Relaxed structures from a DFT study of SiH2OC(CH3)(CHC(CH3)(O)) adsorbed on Ru/Si-terminated CsCl-type RuSi(110)

They can include metastable forms and reference structures, such as a clean host or a free molecule. Learned potentials proposed many of the starting structures, and made any amorphous part.

A slab (C5H9O2Ru32Si33), relaxed in rev-vdW-DF2 with the first 32 atoms held:
81
Lattice="10.1525 0 0 -3.3842 9.5719 0 0 0 25" pbc="T T F"
Ru 0.846 1.196 6
Si 3.384 1.196 6
Ru 5.922 1.196 6
Si 8.46 1.196 6
Si 0 3.59 6
Ru 2.538 3.59 6
Si 5.076 3.59 6
Ru 7.614 3.59 6
Ru -0.846 5.982 6
Si 1.692 5.982 6
Ru 4.23 5.982 6
Si 6.768 5.982 6
Si -1.692 8.375 6
Ru 0.846 8.375 6
Si 3.384 8.375 6
Ru 5.922 8.375 6
Si 0 0 8.072
Ru 2.538 0 8.072
Si 5.076 0 8.072
Ru 7.614 0 8.072
Ru -0.846 2.393 8.072
Si 1.692 2.393 8.072
Ru 4.23 2.393 8.072
Si 6.768 2.393 8.072
Si -1.692 4.786 8.072
Ru 0.846 4.786 8.072
Si 3.384 4.786 8.072
Ru 5.922 4.786 8.072
Ru -2.538 7.179 8.072
Si 0 7.179 8.072
Ru 2.538 7.179 8.072
Si 5.076 7.179 8.072
Ru 0.834 1.206 10.115
Ru 5.868 1.229 10.143
Ru 7.634 3.538 10.096
Ru 2.56 3.598 10.127
Ru -0.824 5.975 10.09
Ru 4.237 5.98 10.09
Si -1.71 8.337 10.123
Ru 0.832 8.384 10.114
Ru 5.916 8.381 10.073
Si 3.387 1.19 10.191
Si 8.442 1.178 10.195
Si -0.044 3.603 10.245
Si 5.105 3.62 10.175
Si 1.699 6.001 10.174
Si 6.786 5.967 10.186
Si 3.386 8.365 10.167
Si 1.681 2.439 12.08
Ru 5.953 4.796 12.13
Ru -2.551 7.236 12.099
Ru 2.547 7.154 12.122
Ru 4.214 9.535 12.118
Si 0.005 0.018 12.227
Ru 2.555 0.033 12.183
Si 6.797 2.406 12.245
Ru 0.774 4.749 12.246
Si 1.727 9.521 12.228
Ru -0.813 2.366 12.26
Ru 4.218 2.411 12.29
Si 3.371 4.795 12.274
Si 0 7.198 12.259
Si 5.076 7.175 12.277
Si -1.746 4.956 12.685
H 4.178 2.529 14.01
Si 3.084 1.173 14.166
C -0.047 4.404 14.322
O -1.321 5.079 14.327
C -0.397 2.949 14.491
O 1.791 2.115 14.848
H 8.729 2.8 14.849
C 0.473 1.922 14.875
H -2.851 9.355 15.105
H 0.97 6.088 15.216
H 9.076 0.513 15.41
H 3.779 0.658 15.387
H 1.839 4.54 15.394
C 0.849 5.011 15.388
C 0.005 0.657 15.521
H 0.377 4.863 16.378
H 0.26 0.706 16.594

A slab (C5H9O2Ru32Si33), relaxed in rev-vdW-DF2 with the first 32 atoms held:
81
Lattice="10.1525 0 0 -3.3842 9.5719 0 0 0 25" pbc="T T F"
Ru 0.846 1.196 6
Si 3.384 1.196 6
Ru 5.922 1.196 6
Si 8.46 1.196 6
Si 0 3.59 6
Ru 2.538 3.59 6
Si 5.076 3.59 6
Ru 7.614 3.59 6
Ru -0.846 5.982 6
Si 1.692 5.982 6
Ru 4.23 5.982 6
Si 6.768 5.982 6
Si -1.692 8.375 6
Ru 0.846 8.375 6
Si 3.384 8.375 6
Ru 5.922 8.375 6
Si 0 0 8.072
Ru 2.538 0 8.072
Si 5.076 0 8.072
Ru 7.614 0 8.072
Ru -0.846 2.393 8.072
Si 1.692 2.393 8.072
Ru 4.23 2.393 8.072
Si 6.768 2.393 8.072
Si -1.692 4.786 8.072
Ru 0.846 4.786 8.072
Si 3.384 4.786 8.072
Ru 5.922 4.786 8.072
Ru -2.538 7.179 8.072
Si 0 7.179 8.072
Ru 2.538 7.179 8.072
Si 5.076 7.179 8.072
Ru 4.225 5.947 10.039
Ru 5.944 1.163 10.106
Ru 2.527 3.565 10.071
Ru 7.606 3.58 10.064
Ru -0.877 5.988 10.104
Ru 0.816 8.394 10.112
Ru 5.914 8.404 10.077
Ru 0.887 1.15 10.175
Si 3.399 1.206 10.185
Si 8.459 1.185 10.215
Si 0.006 3.601 10.168
Si 5.077 3.593 10.166
Si 1.711 5.97 10.151
Si 6.719 5.965 10.151
Si -1.707 8.371 10.215
Si 3.43 8.36 10.208
Ru 4.238 2.428 12.111
Ru -0.879 2.489 12.103
Ru 0.889 4.797 12.11
Ru 5.939 4.799 12.121
Ru 2.597 7.135 12.084
Si 5.075 0.006 12.219
Si 1.727 2.411 12.185
Si 6.761 2.426 12.222
Si 0.072 7.119 12.198
Ru 7.574 7.222 12.175
Ru 7.551 0.053 12.251
Si 3.431 4.824 12.306
Si -1.647 4.892 12.318
Ru -0.774 9.495 12.304
Si 10.105 0.083 12.447
Si 5.114 7.102 12.776
H -0.722 9.528 14.011
Si -1.823 8.132 14.225
C 9.802 0.319 14.406
C 8.287 0.12 14.52
H -0.579 2.503 14.521
O 4.871 7.3 14.49
C 4.276 8.476 14.767
H 7.748 0.987 14.917
H 1.065 1.906 14.894
C -0.006 1.682 15.001
H 2.31 7.637 14.993
O -2.984 8.922 15.143
H -0.987 7.449 15.258
C 2.974 8.362 15.49
H 2.466 9.331 15.585
H -0.26 1.678 16.076
H 3.185 7.968 16.499

A slab (C5H9O2Ru32Si33), relaxed in rev-vdW-DF2 with the first 32 atoms held:
81
Lattice="10.1525 0 0 -3.3842 9.5719 0 0 0 25" pbc="T T F"
Ru 0.846 1.196 6
Si 3.384 1.196 6
Ru 5.922 1.196 6
Si 8.46 1.196 6
Si 0 3.59 6
Ru 2.538 3.59 6
Si 5.076 3.59 6
Ru 7.614 3.59 6
Ru -0.846 5.982 6
Si 1.692 5.982 6
Ru 4.23 5.982 6
Si 6.768 5.982 6
Si -1.692 8.375 6
Ru 0.846 8.375 6
Si 3.384 8.375 6
Ru 5.922 8.375 6
Si 0 0 8.072
Ru 2.538 0 8.072
Si 5.076 0 8.072
Ru 7.614 0 8.072
Ru -0.846 2.393 8.072
Si 1.692 2.393 8.072
Ru 4.23 2.393 8.072
Si 6.768 2.393 8.072
Si -1.692 4.786 8.072
Ru 0.846 4.786 8.072
Si 3.384 4.786 8.072
Ru 5.922 4.786 8.072
Ru -2.538 7.179 8.072
Si 0 7.179 8.072
Ru 2.538 7.179 8.072
Si 5.076 7.179 8.072
Ru 0.853 1.192 10.087
Ru 5.95 1.19 10.092
Ru 2.534 3.593 10.087
Ru 7.582 3.619 10.117
Ru 4.257 5.947 10.129
Ru -0.883 6.007 10.139
Ru 0.869 8.33 10.099
Si -1.675 8.39 10.143
Ru 5.901 8.414 10.11
Si 3.386 1.159 10.187
Si 8.475 1.228 10.185
Si 5.047 3.538 10.154
Si 0.01 3.6 10.166
Si 1.688 5.978 10.194
Si 6.786 5.986 10.201
Si 3.34 8.408 10.237
Si 5.055 7.249 12.024
Ru -0.793 2.427 12.112
Ru 4.179 2.352 12.109
Ru 0.86 4.806 12.128
Ru -0.88 9.483 12.128
Si 6.782 2.38 12.166
Ru 7.478 7.159 12.249
Ru 7.58 0.05 12.25
Si 10.131 0.018 12.294
Si 1.691 2.376 12.272
Ru 5.934 4.689 12.255
Si -1.643 4.792 12.257
Si 3.387 4.761 12.252
Si 0.017 7.169 12.33
Ru 2.663 7.184 12.273
Si 1.567 9.503 12.65
H 5.825 4.493 13.919
Si 6.257 6.235 14.148
O 5.206 0.291 14.353
C 3.626 7.446 14.402
C 4.033 8.897 14.419
C 6.538 0.409 14.588
O 4.777 6.708 14.797
H 5.024 9.062 14.857
H 6.422 2.521 15.025
H 1.595 7.595 15.202
H 2.331 5.974 15.312
C 6.917 1.612 15.396
H 8.004 1.762 15.421
H 6.989 5.913 15.409
C 2.527 7.051 15.385
H 6.556 1.444 16.427
H 2.877 7.274 16.411

A slab (C5H9O2Ru32Si33), relaxed in rev-vdW-DF2 with the first 32 atoms held:
81
Lattice="10.1525 0 0 -3.3842 9.5719 0 0 0 25" pbc="T T F"
Ru 0.846 1.196 6
Si 3.384 1.196 6
Ru 5.922 1.196 6
Si 8.46 1.196 6
Si 0 3.59 6
Ru 2.538 3.59 6
Si 5.076 3.59 6
Ru 7.614 3.59 6
Ru -0.846 5.982 6
Si 1.692 5.982 6
Ru 4.23 5.982 6
Si 6.768 5.982 6
Si -1.692 8.375 6
Ru 0.846 8.375 6
Si 3.384 8.375 6
Ru 5.922 8.375 6
Si 0 0 8.072
Ru 2.538 0 8.072
Si 5.076 0 8.072
Ru 7.614 0 8.072
Ru -0.846 2.393 8.072
Si 1.692 2.393 8.072
Ru 4.23 2.393 8.072
Si 6.768 2.393 8.072
Si -1.692 4.786 8.072
Ru 0.846 4.786 8.072
Si 3.384 4.786 8.072
Ru 5.922 4.786 8.072
Ru -2.538 7.179 8.072
Si 0 7.179 8.072
Ru 2.538 7.179 8.072
Si 5.076 7.179 8.072
Ru 2.531 3.579 10.036
Ru 0.832 1.209 10.11
Si 0.028 3.619 10.139
Ru 7.588 3.605 10.129
Ru -0.828 5.978 10.085
Ru 4.272 6.001 10.055
Ru 0.86 8.372 10.078
Ru 5.899 8.409 10.121
Si 3.377 1.202 10.172
Ru 5.964 1.187 10.173
Si 8.46 1.204 10.216
Si 5.045 3.628 10.222
Si 1.722 5.949 10.196
Si 6.783 5.993 10.184
Si 3.372 8.35 10.181
Si -1.676 8.378 10.164
Ru 4.117 2.447 12.116
Ru 0.856 4.74 12.138
Ru 2.532 7.119 12.126
Ru -2.481 7.184 12.108
Ru -0.81 9.548 12.117
Ru 9.265 2.372 12.185
Si 8.456 4.753 12.214
Ru 5.869 4.853 12.212
Si 5.054 7.164 12.182
Si 1.7 9.511 12.187
Si -3.296 9.552 12.211
Si 1.625 2.349 12.319
Si 0.011 7.164 12.278
Ru 4.285 9.524 12.295
Si 6.665 2.398 12.391
Si 3.344 4.754 12.797
H 4.262 9.458 14
Si 8.582 1.385 14.227
H 4.134 2.188 14.403
C 6.297 2.652 14.351
C 6.22 4.172 14.4
O 3.795 4.665 14.482
C 5.122 5.037 14.575
H 7.161 4.604 14.754
H 5.219 0.853 14.896
C 5.08 1.942 14.93
H 4.606 7.105 14.964
O 7.428 2.222 15.118
H 9.473 0.827 15.289
C 5.3 6.33 15.322
H 6.332 6.704 15.269
H 4.943 2.253 15.981
H 5.046 6.133 16.379

A slab (C5H9O2Ru32Si33), relaxed in rev-vdW-DF2 with the first 32 atoms held:
81
Lattice="10.1525 0 0 -3.3842 9.5719 0 0 0 25" pbc="T T F"
Ru 0.846 1.196 6
Si 3.384 1.196 6
Ru 5.922 1.196 6
Si 8.46 1.196 6
Si 0 3.59 6
Ru 2.538 3.59 6
Si 5.076 3.59 6
Ru 7.614 3.59 6
Ru -0.846 5.982 6
Si 1.692 5.982 6
Ru 4.23 5.982 6
Si 6.768 5.982 6
Si -1.692 8.375 6
Ru 0.846 8.375 6
Si 3.384 8.375 6
Ru 5.922 8.375 6
Si 0 0 8.072
Ru 2.538 0 8.072
Si 5.076 0 8.072
Ru 7.614 0 8.072
Ru -0.846 2.393 8.072
Si 1.692 2.393 8.072
Ru 4.23 2.393 8.072
Si 6.768 2.393 8.072
Si -1.692 4.786 8.072
Ru 0.846 4.786 8.072
Si 3.384 4.786 8.072
Ru 5.922 4.786 8.072
Ru -2.538 7.179 8.072
Si 0 7.179 8.072
Ru 2.538 7.179 8.072
Si 5.076 7.179 8.072
Ru 0.84 1.214 10.114
Ru 5.972 1.154 10.14
Ru 2.538 3.585 10.075
Ru 7.645 3.568 10.103
Ru -0.893 6.014 10.121
Ru 4.237 5.988 10.079
Ru 0.814 8.408 10.13
Ru 5.926 8.366 10.147
Si 3.396 1.22 10.161
Si 8.456 1.203 10.21
Si 0.012 3.609 10.193
Si 5.06 3.587 10.167
Si 6.749 5.945 10.171
Si 1.702 5.982 10.162
Si -1.679 8.382 10.207
Si 3.378 8.367 10.216
Si 10.122 0.067 12.077
Ru 4.216 2.373 12.111
Ru 5.895 4.737 12.111
Ru 0.881 4.817 12.11
Ru 2.536 7.15 12.123
Ru -0.842 2.421 12.194
Si 6.719 2.393 12.193
Si -1.684 4.811 12.218
Si 5.058 7.124 12.182
Ru -0.944 9.549 12.246
Ru 7.663 0.009 12.312
Si 1.718 2.43 12.27
Ru 7.614 7.149 12.274
Si 0.048 7.168 12.269
Si 1.649 9.54 12.285
Si 3.38 4.772 12.389
H 7.631 6.982 13.983
Si -1.987 8.627 14.189
O 9.09 2.427 14.418
C 7.805 0.394 14.636
C 5.417 8.972 14.818
C 8.123 1.804 14.909
O 6.703 9.303 14.887
H 6.819 0.084 14.994
H 5.66 6.817 14.96
H 3.979 7.394 15.172
H 6.247 2.698 15.308
C 5.034 7.627 15.362
H -1.257 8.299 15.454
C 7.201 2.532 15.846
H 7.626 3.507 16.109
H 5.208 7.663 16.453
H 6.973 1.942 16.745
